Relaxed surfaces of BLi (P63/mmc)

Miller indices refer to the conventional cell with roughly a = 4.0 Å, c = 3.1 Å. A slab's termination, or an adsorbate's site, needn't be the most stable one. Unless it was free, the lattice is the bulk crystal's, which may come from another functional.

A (10-10) slab (8 B and 8 Li atoms), relaxed in r2SCAN:
16
Lattice="3.1059 0 0 0 4.0077 0 0 0 26.7862" pbc="T T F"
Li 2.329 0 7.199
B 0.002 2.004 8.146
B 1.551 2.004 8.146
Li 0.776 0 9.373
Li 2.329 2.004 10.504
B 0.001 0 11.659
B 1.552 0 11.659
Li 0.776 2.004 12.818
Li 2.329 0 13.968
B 1.554 2.004 15.128
B 3.105 2.004 15.128
Li 0.776 0 16.282
Li 2.329 2.004 17.413
B 1.555 0 18.64
B 3.104 0 18.64
Li 0.776 2.004 19.587

A (21-30) slab (16 B and 16 Li atoms), relaxed in r2SCAN:
32
Lattice="3.1059 0 0 0 10.6034 0 0 0 24.1174" pbc="T T F"
Li 2.329 9.811 7.184
B 1.554 7.663 7.532
B 3.105 7.663 7.532
Li 0.776 5.604 8.02
Li 2.329 2.867 8.53
B 0.002 0.742 8.77
B 1.551 0.742 8.77
Li 0.776 9.112 9.296
Li 2.329 6.884 9.725
B 0.001 4.543 9.999
B 1.552 4.543 9.999
Li 0.776 2.234 10.555
Li 2.329 10.594 10.979
B 0.001 8.334 11.445
B 1.552 8.334 11.445
Li 0.776 6.06 11.861
Li 2.329 3.786 12.257
B 1.554 1.512 12.672
B 3.105 1.512 12.672
Li 0.776 9.855 13.139
Li 2.329 7.612 13.562
B 1.554 5.303 14.118
B 3.105 5.303 14.118
Li 0.776 2.962 14.392
Li 2.329 0.734 14.822
B 1.555 9.104 15.348
B 3.104 9.104 15.348
Li 0.776 6.979 15.587
Li 2.329 4.242 16.097
B 0.001 2.183 16.586
B 1.552 2.183 16.586
Li 0.776 0.036 16.933
